Relaxed point defects in CaCuIn3 (Pnma)

Each is one defect in a periodic cell, named by the atoms that it adds and removes. Nearby atoms may have rearranged, and its site needn't be the most stable one. Unless it was free, the lattice is the bulk crystal's, which may come from another functional.

One interstitial H atom (Ca8Cu8HIn24), relaxed in r2SCAN with the lattice free:
41
Lattice="0 -8.8371 0 -8.9358 0 0.0147 0.0193 13.2557 -11.6584" pbc="T T T"
In -3.915 5.503 -10.676
In -3.915 9.997 -10.676
Cu -5.455 3.331 -10.038
Cu -5.45 7.75 -9.984
In -7.971 3.331 -9.277
In -7.979 7.75 -9.298
In -1.244 5.535 -9.195
In -1.244 9.965 -9.195
In -5.712 1.149 -8.302
In -5.712 5.513 -8.302
In -3.426 7.75 -8.306
In -3.533 3.331 -8.16
Cu -1.013 3.331 -7.474
Cu -0.925 7.75 -7.474
In -8.383 1.141 -6.826
In -8.383 5.522 -6.826
H -3.904 -1.087 -6.263
Ca -6.116 -1.087 -5.866
Ca -2.855 1.013 -5.837
Ca -6.138 3.331 -5.802
Ca -2.855 5.65 -5.837
In -0.524 -1.087 -4.845
In -0.579 3.331 -4.83
Cu -7.937 -3.305 -4.191
Cu -7.937 1.13 -4.191
In -5.419 -3.267 -3.449
In -5.419 1.092 -3.449
In -3.25 3.331 -3.403
In -3.145 -1.087 -3.292
In -7.66 -5.506 -2.463
In -0.93 -3.315 -2.358
In -7.721 -1.087 -2.445
In -0.93 1.14 -2.358
Cu -3.458 -3.305 -1.643
Cu -3.458 1.13 -1.643
In -4.997 -5.506 -0.99
In -5.032 -1.087 -1.024
Ca -7.259 -7.715 0.011
Ca -1.675 -5.506 -0.022
Ca -7.259 -3.296 0.011
Ca -1.664 -1.087 0.003
